Relaxed structures: P42/mnm CrO2(100) on Pm-3m SrMg(100)

4 cells of CrO2(100) on 3 of SrMg(100), with [001] along [011]; the film is strained by +1.4% and +0.6% in the plane and −1.1% along its normal. The learned potential PET-MAD placed the film on the substrate, for up to three pairs of terminations. DFT then relaxed up to 6 Å on each side of the interface, with the rest of the substrate held and the rest of the film rigid, and the same atoms of each slab alone.

The strained slab of P42/mnm CrO2(100) alone (24 Cr and 48 O atoms), relaxed in r2SCAN+rVV10:
72
Lattice="4.1791 4.1791 0 -8.3582 4.1791 0 0 0 25.92" pbc="T T F"
O -0.364 0.332 6.648
O 1.736 2.433 6.646
O -3.5 3.464 6.646
O -1.396 5.567 6.645
Cr -2.07 4.141 7.578
Cr -7.297 5.19 7.575
Cr -0.001 6.251 7.556
Cr -5.222 7.293 7.56
O -2.357 2.329 8.298
O -0.261 4.425 8.299
O -5.487 5.468 8.299
O -3.401 7.555 8.298
O 0.199 1.869 8.846
O -5.027 2.914 8.848
O -2.934 5.001 8.849
O 2.288 3.958 8.85
Cr -1.497 1.474 9.721
Cr 0.593 3.564 9.721
Cr -4.63 4.609 9.722
Cr -2.542 6.697 9.721
O -1.066 3.133 10.537
O -6.288 4.176 10.536
O 1.027 5.22 10.538
O -4.199 6.266 10.539
O -0.544 0.522 11.027
O 1.547 2.612 11.027
O -3.678 3.656 11.028
O -1.588 5.747 11.027
Cr -2.021 4.091 11.887
Cr -7.245 5.137 11.888
Cr 0.069 6.181 11.889
Cr -5.154 7.225 11.888
O -2.446 2.425 12.731
O -0.357 4.515 12.731
O -5.58 5.559 12.731
O -3.491 7.649 12.731
O 0.166 1.903 13.189
O -5.058 2.947 13.189
O 2.255 3.992 13.189
O -2.969 5.037 13.189
Cr -1.498 1.476 14.049
Cr 0.592 3.566 14.049
Cr -4.632 4.611 14.049
Cr -2.542 6.7 14.049
O -1.071 3.14 14.91
O -6.295 4.185 14.91
O 1.018 5.229 14.91
O -4.206 6.274 14.91
O -0.549 0.528 15.368
O 1.54 2.617 15.368
O -3.683 3.662 15.368
O -1.594 5.752 15.368
Cr -2.02 4.088 16.228
Cr -7.244 5.133 16.228
Cr 0.069 6.178 16.228
Cr -5.154 7.223 16.228
O -2.446 2.425 17.088
O -0.357 4.515 17.088
O -5.58 5.559 17.088
O -3.491 7.649 17.088
O 0.166 1.903 17.547
O -5.058 2.947 17.547
O 2.255 3.992 17.547
O -2.969 5.037 17.547
Cr -1.498 1.476 18.407
Cr 0.592 3.566 18.407
Cr -4.632 4.611 18.407
Cr -2.542 6.7 18.407
O -1.071 3.14 19.267
O -6.295 4.185 19.267
O 1.018 5.229 19.267
O -4.206 6.274 19.267
